Relaxed structures: amorphous Ge44As20Sb6Se30

A learned potential made each cell by melting and quenching, and DFT then relaxed it at 0 K.

A cell of the glass, with its volume free (20 As, 44 Ge, 6 Sb and 30 Se atoms), relaxed in r2SCAN+rVV10:
100
Lattice="13.6483 0 0 0 13.6483 0 0 0 13.6483" pbc="T T T"
Ge 9.379 3.58 0.081
Se 0.211 2.225 0.41
Ge 3.721 0.348 0.6
Ge 6.315 0.131 0.66
Se 10.405 0.389 0.797
As 9.564 9.194 0.87
Se 5.496 9.404 0.88
Ge 2.479 5.496 1.115
Se 12.597 5.527 1.136
Ge 8.454 7.053 1.117
Ge 4.889 5.021 1.151
Se 13.559 12.095 1.339
Ge 1.307 0.454 1.544
Ge 6.059 7.189 1.624
Ge 10.966 11.852 1.738
Ge 0.652 4.033 1.939
Ge 10.729 4.359 2.032
Se 2.346 7.712 2.008
Se 3.838 2.165 2.387
Se 6.553 12.726 2.847
Se 7.532 2.884 2.913
Se 9.564 6.163 3.047
Ge 5.852 4.488 3.424
Se 12.544 9.207 3.379
Ge 0.329 11.108 3.53
Se 11.379 2.661 3.55
Ge 0.285 7.157 3.78
As 2.692 10.646 3.84
Sb 8.912 12.917 3.918
As 1.076 0.948 3.979
As 6.303 6.922 4.042
Sb 3.789 0.258 4.169
Ge 0.021 3.303 4.304
As 13.019 13.031 4.769
Ge 2.072 8.514 4.964
Sb 8.575 1.974 5.222
Se 2.764 5.088 5.242
Ge 4.111 7.146 5.152
Se 9.295 9.225 5.217
Ge 4.808 3.946 5.564
As 5.925 10.209 5.648
Se 12.013 6.619 5.771
As 8.2 11.306 6.011
Sb 8.399 5.339 6.236
Ge 2.519 11.342 6.206
Ge 4.565 1.677 6.324
Ge 11.802 9.101 6.433
Ge 0.726 12.912 6.818
Se 6.783 1.042 6.928
As 12.929 3.111 6.922
Se 4.709 11.912 6.941
Se 10.49 0.576 6.994
Ge 8.485 7.896 7.154
Se 1.812 9.324 7.231
As 6.029 4.982 7.442
As 4.733 7.081 7.524
Ge 10.653 11.847 7.539
As 6.343 8.948 7.748
Ge 12.782 5.453 7.786
Ge 1.008 1.513 7.894
Ge 3.421 1.909 8.55
Se 9.263 4.311 8.55
Se 1.123 6.364 8.605
Ge 10.48 8.262 8.591
Ge 12.877 12.135 8.615
Ge 11.216 2.175 8.696
Ge 10.904 5.912 9.342
As 3.431 4.228 9.399
Se 9.276 11.957 9.534
Se 13.49 9.998 9.714
Se 13.277 0.678 9.777
As 2.634 12.183 10.007
As 4.306 0.367 10.265
Se 3.696 8.564 10.312
Ge 6.379 11.344 10.343
Ge 9.802 9.826 10.492
As 5.497 4.864 10.651
Ge 9.94 1.431 10.788
Se 7.58 1.781 10.845
Sb 0.234 7.122 10.996
Se 7.516 9.084 11.134
Sb 1.687 3.409 11.267
Ge 4.153 10.705 11.327
Ge 11.355 5.811 11.768
Ge 4.564 6.884 11.923
Ge 13.235 10.796 11.941
Se 11.17 3.2 12.102
As 1.355 12.568 12.118
Ge 3.616 1.823 12.226
As 2.233 5.821 12.31
Ge 9.749 13.064 12.325
As 7.327 12.277 12.581
As 10.854 10.876 12.674
Ge 5.321 3.623 12.776
Se 8.504 5.643 12.799
Ge 7.304 2.238 13.23
Ge 2.268 8.733 13.317
Se 13.449 8.951 13.444
Ge 7.562 10.011 13.47
As 2.954 11.264 13.463

A cell of the glass, with its volume free (20 As, 44 Ge, 6 Sb and 30 Se atoms), relaxed in r2SCAN+rVV10:
100
Lattice="13.6632 0 0 0 13.6632 0 0 0 13.6632" pbc="T T T"
Ge 12.431 4.114 0.087
Ge 9.835 4.81 0.059
Ge 8.391 6.847 0.231
Se 7.554 1.147 0.312
Ge 11.585 1.673 0.327
Sb 8.159 10.652 0.521
Se 9.961 8.718 0.607
Se 13.333 8.217 0.701
Ge 5.265 8.364 0.722
Ge 0.877 2.771 0.776
Sb 2.499 11.448 0.793
Ge 9.643 0.43 1.128
Se 13.401 0.829 1.635
Se 3.251 7.216 1.783
Se 8.763 3.734 2.128
As 4.654 10.537 2.055
Sb 6.21 4.813 2.197
As 7.065 7.308 2.218
Se 0.579 10.898 2.516
Se 2.268 3.701 2.589
As 12.23 4.943 2.769
Ge 12.749 7.351 2.957
Ge 5.599 12.797 3.001
Ge 10.666 8.74 3.068
Se 3.185 13.6 3.299
Se 11.338 11.015 3.428
Ge 3.5 8.922 3.461
Ge 9.638 0.507 3.643
Ge 4.248 2.3 3.644
Ge 10.158 4.419 4.138
Se 7.483 1.504 4.235
Ge 0.411 4.083 4.192
As 9.251 11.825 4.343
As 1.562 10.064 4.519
Se 6.045 4.567 4.772
Se 9 8.36 4.805
Ge 0.181 8.047 5.074
Se 5.167 8.387 5.055
As 10.673 2.158 5.189
As 0.106 13.582 5.28
Se 5.879 11.945 5.354
Ge 13.104 2.267 5.615
Ge 2.505 0.077 5.658
Sb 1.742 5.919 5.661
Ge 4.609 6.198 5.92
As 3.273 2.404 6.015
Ge 8.989 5.798 6.049
Ge 6.789 0.369 6.237
As 10.292 11.916 6.574
Ge 10.251 9.388 6.708
Sb 3.42 11.442 6.784
Se 11.369 5.978 7.005
Ge 12.388 8.199 7.159
Ge 5.258 2.001 7.408
Ge 13.086 13.153 7.686
Se 8.861 3.596 7.778
As 8.402 13.08 7.791
As 6.354 6.382 7.858
Ge 12.883 3.148 8.126
As 1.043 5.078 8.157
Se 6.633 9.674 8.189
Se 0.966 11.2 8.222
Ge 6.535 3.957 8.407
Se 2.886 8.234 8.454
Se 0.959 1.354 8.669
Ge 8.832 8.903 8.713
As 3.248 4.289 8.972
Ge 4.62 12.375 8.98
Ge 4.361 6.543 9.289
As 4.133 1.028 9.423
Ge 6.964 11.76 9.405
Ge 10.257 4.962 9.578
As 8.289 6.687 9.637
Ge 0.995 7.223 9.585
Se 11.036 0.368 9.77
Sb 8.629 1.24 9.912
Ge 12.728 8.868 9.918
Se 9.577 10.257 10.566
Ge 1.447 11.824 10.565
Ge 6.434 3.649 10.928
Ge 0.853 0.56 10.981
Se 3.715 11.26 10.962
Se 12.701 3.538 11.241
Ge 5.621 1.328 11.331
Se 11.546 7.173 11.326
Ge 2.768 4.235 11.379
Ge 12.232 1.212 11.638
As 4.881 7.188 11.65
Se 8.825 3.692 11.677
Ge 7.363 7.567 11.731
As 7.407 10.042 11.654
As 1.822 6.486 11.826
As 7.405 13.409 11.894
Se 0.048 10.511 11.991
Ge 2.213 2.076 12.454
As 4.957 4.871 12.472
Ge 13.236 6.311 12.817
Ge 1.926 9.057 13.214
Se 4.246 1.223 13.315
Se 10.197 12.131 13.57

A cell of the glass, with its volume free (20 As, 44 Ge, 6 Sb and 30 Se atoms), relaxed in r2SCAN+rVV10:
100
Lattice="13.8411 0 0 0 13.8411 0 0 0 13.8411" pbc="T T T"
Ge 3.441 0.207 0.1
Ge 6.375 12.872 0.105
Ge 9.902 1.894 0.544
Se 6.348 8.431 0.642
Se 3.017 10.315 0.574
Ge 0.045 1.352 0.663
Ge 0.854 3.869 0.793
Se 6.875 4.278 0.791
Sb 9.375 7.746 0.893
Se 13.093 10.737 1.073
Se 5.423 0.943 1.23
Se 8.468 12.432 1.218
Se 11.798 0.365 1.553
As 11.886 7.203 1.666
Ge 8.663 5.345 1.948
Se 1.645 13.666 1.858
Se 3.004 3.335 1.98
Se 10.645 3.9 1.952
As 4.809 5.891 2.884
Ge 5.903 8.122 3.009
Se 0.971 6.527 3.119
As 7.879 2.005 3.349
Ge 2.506 1.52 3.408
Ge 13.589 4.129 3.437
Sb 11.92 9.332 3.358
Ge 7.989 13.426 3.359
Ge 11.297 0.827 3.947
As 5.851 12.318 4.008
Ge 3.121 7.164 4.055
Sb 3.997 9.678 4.117
Ge 9.995 2.992 4.319
As 8.313 5.389 4.449
Ge 4.469 0.514 4.543
Se 9.985 12.737 4.486
Ge 7.782 7.759 4.577
Ge 5.945 4.785 4.78
Se 9.566 9.255 4.765
Se 0.755 10.909 4.775
Ge 13.323 7.41 4.949
Ge 6.145 2.289 5.027
Se 11.938 5.326 5.014
As 1.066 2.472 5.095
Ge 13.276 0.684 5.46
Se 2.898 5.955 6.112
As 6.788 11.767 6.223
Ge 13.711 12.267 6.5
Se 3.403 13.735 6.604
Ge 2.037 9.88 6.711
Ge 6.607 7.736 6.795
As 5.202 5.674 7.003
Ge 1.069 7.565 7.12
Se 9.919 1.939 7.199
Ge 12.319 2.068 7.244
Sb 13.527 4.582 7.18
Sb 5.05 9.884 7.185
Se 11.51 11.661 7.216
Se 6.492 1.872 7.405
Ge 5.601 13.509 7.509
Se 10.481 7.221 8.013
As 1.366 11.654 8.417
Ge 8.18 6.932 8.627
Se 7.705 4.549 8.846
Ge 9.852 3.608 8.93
Se 1.839 4.284 8.947
Ge 11.632 5.305 8.915
Ge 2.324 6.775 9.236
As 7.042 10.65 9.177
As 12.388 0.939 9.44
Ge 11.869 12.346 9.474
As 12.613 9.014 9.716
As 5.649 12.574 9.827
As 9.46 12.297 10.027
Se 2.644 1.041 10.124
As 13.788 11.093 10.404
Ge 0.323 7.313 10.624
Se 3.594 9.278 10.592
Ge 10.49 2.035 10.722
Ge 3.283 11.746 10.741
Ge 0.426 1.476 10.893
Ge 0.656 3.946 11.006
Ge 7.769 7.592 11.019
As 12.587 5.502 11.204
Se 5.749 2.352 11.405
Se 5.866 6.094 11.481
As 6.979 9.856 11.5
Ge 6.797 0.145 11.651
Ge 11.171 8.801 11.744
As 9.293 0.208 11.775
Ge 3.406 2.047 12.198
Ge 7.541 4.279 12.247
As 9.759 6.747 12.219
Sb 9.44 10.778 12.225
As 2.443 4.272 12.622
Se 0.084 13.704 12.607
Se 11.419 2.953 12.684
Ge 3.267 8.49 12.846
Se 0.874 7.573 12.992
Ge 4.228 11.823 13.085
Ge 4.827 6.559 13.805
Ge 12.66 8.778 13.789

A cell of the glass, with its volume free (20 As, 44 Ge, 6 Sb and 30 Se atoms), relaxed in r2SCAN+rVV10:
100
Lattice="13.786 0 0 0 13.786 0 0 0 13.786" pbc="T T T"
Se 6.693 8.473 0.385
As 0.701 0.501 0.458
Ge 3.153 10.075 0.451
As 11.278 5.525 0.642
Sb 11.201 0.029 0.798
Ge 7.537 4.071 0.808
As 6.675 1.714 0.851
Ge 4.327 2.371 0.862
As 0.675 2.89 1.266
Ge 2.926 0.41 1.533
As 9.878 3.701 1.549
Ge 5.034 7.179 1.495
Se 4.672 12.558 1.455
As 10.54 8.55 1.607
Se 0.513 9.127 1.572
As 9.323 12.114 1.577
Ge 6.105 5.148 2.476
Ge 13.272 11.1 2.649
Ge 13.336 13.637 2.583
As 1.296 5.657 2.682
Ge 12.568 5.37 2.757
Se 8.618 7.674 2.761
Ge 10.826 10.651 2.903
As 12.617 2.868 2.969
Se 4.37 3.512 3.013
Ge 1.816 7.977 3.241
Ge 5.927 1.332 3.311
Se 4.176 8.406 3.324
Se 2.341 0.694 3.922
Se 8.047 2.481 4.1
As 12.175 7.16 4.406
Ge 7.478 5.014 4.622
Se 4.303 11.475 4.757
Se 1.449 4.872 4.977
Ge 0.293 10.711 4.958
Ge 0.087 2.596 5.174
Sb 9.586 7.454 5.179
Ge 10.213 10.163 5.318
Ge 2.217 12.443 5.32
Se 1.542 8.729 5.458
Se 5.28 4.698 5.869
Se 6.639 8.785 6.097
Ge 13.18 5.784 6.203
Se 5.963 0.498 6.449
Ge 8.053 1.662 6.4
Ge 4.613 7.179 6.473
Se 12.321 10.006 6.493
Se 12.012 3.757 6.572
As 10.088 0.29 6.676
Ge 5.212 10.543 6.752
Ge 9.193 11.791 7.019
As 13.428 13.267 7.288
As 8.51 3.869 7.374
Ge 6.791 12.275 7.508
As 2.119 13.6 7.49
Se 2.115 3.477 7.76
Ge 2.463 5.931 7.994
Ge 6.216 4.264 8.068
Se 9.986 6.839 8.322
As 0.148 6.936 8.283
Se 3.614 9.681 8.328
As 5.759 6.516 8.897
Ge 2.331 11.608 8.967
Ge 10.419 0.914 9.065
Ge 12.863 1.06 9.077
Ge 13.595 11.577 9.183
Ge 4.525 0.329 9.35
Ge 0.394 3.133 9.36
Ge 9.772 11.027 9.351
Ge 9.332 3.089 9.514
Ge 5.349 2.643 9.652
Ge 8.135 7.417 9.744
Se 6.658 12.93 9.77
Ge 13.061 5.28 9.896
Se 7.723 9.755 9.865
Ge 10.572 5.162 10.112
Sb 11.932 9.593 10.067
As 3.598 6.27 10.237
As 9.606 13.088 10.763
Ge 3.654 3.89 10.918
Se 13.655 13.406 10.922
Sb 7.448 2.398 11.253
Se 1.702 2.531 11.25
Ge 3.173 11.803 11.322
As 9.245 6.477 11.772
Se 4.067 0.215 11.935
Se 11.71 2.743 11.941
Se 0.249 5.917 11.992
Ge 5.318 8.035 12.083
Sb 7 5.093 12.221
Se 5.011 10.588 12.221
Ge 11.615 12.716 12.167
As 11.984 10.356 12.644
Se 1.426 10.935 12.613
Se 3.934 4.26 13.293
Ge 6.11 13.109 13.269
Ge 9.823 2.058 13.413
Ge 13.026 4.14 13.362
Sb 9.41 10.131 13.474
Se 3.311 7.462 13.593

A cell of the glass, with its volume free (20 As, 44 Ge, 6 Sb and 30 Se atoms), relaxed in r2SCAN+rVV10:
100
Lattice="13.8792 0 0 0 13.8792 0 0 0 13.8792" pbc="T T T"
As 11.441 4.121 0.082
Se 2.485 11.807 0.066
Se 4.087 8.421 0.324
Ge 0.294 10.848 0.432
Se 4.443 5.004 0.51
Ge 8.413 0.088 0.563
Ge 9.991 7.76 0.646
As 11.193 9.869 0.639
As 4.082 0.941 0.8
Ge 7.511 7.79 1.033
Ge 7.578 2.411 1.149
As 0.701 6.68 1.529
Sb 6.765 10.413 1.497
Ge 5.245 2.953 1.722
As 9.111 11.8 1.692
Ge 0.048 0.799 1.759
Se 13.041 12.422 1.913
As 0.474 8.976 2.161
Ge 2.319 1.091 2.55
Ge 10.541 1.292 2.608
Se 9.095 3.287 2.79
Se 10.959 6.918 2.835
Se 7.207 6.419 2.992
Se 6.429 0.029 3.067
Se 12.746 2.283 3.117
As 3.904 11.398 3.116
Se 2.279 3.267 3.499
Ge 2.364 9.505 3.69
Ge 12.339 8.807 3.761
Se 3.494 7.441 4.018
Ge 4.651 3.594 4.111
Ge 9.259 12.138 4.153
Ge 3.043 13.439 4.282
Ge 9.045 6.939 4.429
Ge 4.937 1.105 4.666
As 5.466 10.458 4.79
Se 10.555 0.126 4.863
Ge 10.685 10.314 4.948
Ge 6.885 12.489 4.98
Se 13.868 5.203 5.097
As 8.615 9.105 5.461
Ge 13.125 7.396 5.725
As 1.611 10.222 5.885
As 9.765 5.244 6.092
Ge 9.152 1.804 6.277
Ge 3.078 7.252 6.387
Ge 2.044 13.789 6.488
Se 6.059 0.244 6.609
Se 6.424 7.118 6.551
Se 3.567 4.951 6.69
Se 13.611 12.999 6.75
Ge 3.974 10.497 6.751
Se 11.479 2.589 6.892
Ge 1.257 4.408 7.058
Ge 11.176 6.987 7.205
As 0.99 8.262 7.198
Se 11.499 10.695 7.176
Ge 1.862 2.09 7.669
Ge 7.908 5.593 7.697
Se 6.85 3.519 7.943
Sb 9.61 9.023 7.974
Se 8.708 0.067 8.149
Ge 12.429 0.809 8.114
Sb 4.743 8.31 8.2
As 3.384 12.463 8.164
Sb 0.918 11.55 8.854
Sb 4.158 2.078 9.148
Se 12.271 5.947 9.066
As 0.216 1.962 9.442
Sb 1.495 5.763 9.483
Ge 10.59 0.197 9.645
Ge 7.74 1.957 9.749
Se 8.368 6.653 9.783
As 10.222 2.676 10.153
Se 3.927 4.521 10.305
Ge 1.094 13.776 10.337
Ge 10.341 5.385 10.525
Se 12.071 9.927 10.691
Se 1.835 9.406 10.939
As 3.407 0.365 11.104
Se 5.096 10.814 11.236
Se 8.411 9.456 11.689
Ge 9.949 12.975 11.777
Ge 0.747 5.247 12.04
As 12.99 3.413 12.148
Se 13.468 13.363 12.124
As 7.53 13.347 12.186
Ge 10.432 10.593 12.321
Ge 13.673 9.317 12.369
Ge 9.941 2.728 12.577
Ge 2.984 4.272 12.568
Ge 3.401 10.037 12.642
Ge 6.951 11.043 12.746
Ge 11.054 6.289 12.824
As 2.637 1.835 12.904
Se 7.711 3.524 12.908
Ge 5.828 6.961 13.063
Ge 0.137 1.503 13.286
Ge 13.42 7.025 13.301
As 10.661 0.597 13.585

A cell of the glass, with its volume free (20 As, 44 Ge, 6 Sb and 30 Se atoms), relaxed in r2SCAN+rVV10:
100
Lattice="13.6656 0 0 0 13.6656 0 0 0 13.6656" pbc="T T T"
Ge 7.616 4.45 0.067
Se 5.927 6.253 0.37
Ge 11.657 7.207 0.386
As 5.547 12.959 0.411
As 9.144 11.353 0.549
As 9.326 6.524 0.657
Ge 2.216 7.357 0.666
Ge 5.34 10.545 0.798
Ge 1.132 4.982 1.088
Se 2.072 1.042 1.244
Ge 0.875 9.478 1.197
Ge 11.454 1.05 1.257
As 7.553 9.718 1.489
Se 12.511 5.365 1.632
Ge 4.1 2.236 1.834
Ge 12.16 9.147 1.888
Se 12.621 12.69 2.035
Sb 0.279 2.511 2.36
Se 7.639 3.306 2.432
Ge 10.814 11.218 2.411
Ge 10.25 3.193 2.602
Se 3.916 4.47 2.644
As 3.739 7.521 2.616
Ge 4.13 9.957 2.894
Ge 8.837 7.176 3.022
As 1.8 10.727 3.249
As 7.428 0.144 3.297
Sb 4.768 0.245 3.443
Ge 7.369 11.331 3.549
As 6.588 6.586 3.811
Se 12.236 8.185 4.12
Se 10.126 5.333 4.198
Se 10.718 1.662 4.55
Ge 7.838 4.617 4.542
Ge 1.247 1.288 4.582
Ge 9.97 8.713 4.576
As 9.611 11.156 4.618
Ge 2.476 7.315 4.728
As 5.455 10.486 4.891
Ge 3.304 4.007 4.971
Ge 0.932 12.561 5.021
Se 1.425 9.398 5.185
Ge 8.497 1.128 5.312
Sb 0.892 5.182 5.277
As 3.561 1.636 5.458
Ge 6.387 8.323 5.642
As 12.385 12.017 5.861
As 7.391 3.036 6.371
Ge 4.281 7.293 6.418
Se 2.891 12.27 6.36
Se 4.806 4.968 6.568
Se 9.382 7.579 6.726
Se 0.416 1.858 6.75
Se 8.607 13.228 7.097
Ge 12.127 0.429 7.259
As 11.31 4.569 7.385
Ge 7.881 9.486 7.485
Ge 9.216 3.405 8.069
Ge 12.997 10.994 8.139
Sb 1.297 5.342 8.182
Sb 13.643 7.963 8.185
Ge 11.207 6.829 8.302
Ge 4.358 10.284 8.294
Se 5.141 13.481 8.366
Ge 2.639 13.572 8.465
Se 3.462 7.937 8.571
Se 10.583 10.475 8.613
Ge 9.72 1.015 8.684
As 13.011 3.687 8.92
Se 7.178 8.146 9.436
Se 13.16 13.203 9.455
Se 2.356 11.099 9.589
Se 3.957 2.881 9.82
Se 7.82 3.985 9.966
Ge 5.977 10.058 10.234
Ge 5.31 0.966 10.43
Ge 7.76 1.591 10.35
Se 10.145 6.911 10.441
As 7.588 11.986 10.487
Ge 11.115 13.644 10.642
Se 13.598 8.674 10.696
Ge 9.99 11.382 10.708
Ge 13.042 4.685 11.203
Ge 12.237 6.952 11.605
Se 0.816 1.61 11.742
As 5.138 6.037 11.766
Ge 3.785 3.978 11.924
Ge 3.107 7.557 11.859
Ge 3.061 11.343 11.866
Se 11.182 3.547 12.181
As 4.618 9.531 12.329
As 3.898 13.619 12.326
Ge 12.201 1.371 12.499
Ge 1.329 3.832 12.493
Se 8.66 1.23 12.652
Sb 8.177 8.246 12.718
As 10.357 9.903 12.658
Ge 7.602 12.785 12.779
Se 1.079 11.309 13.281
Se 5.269 2.676 13.408
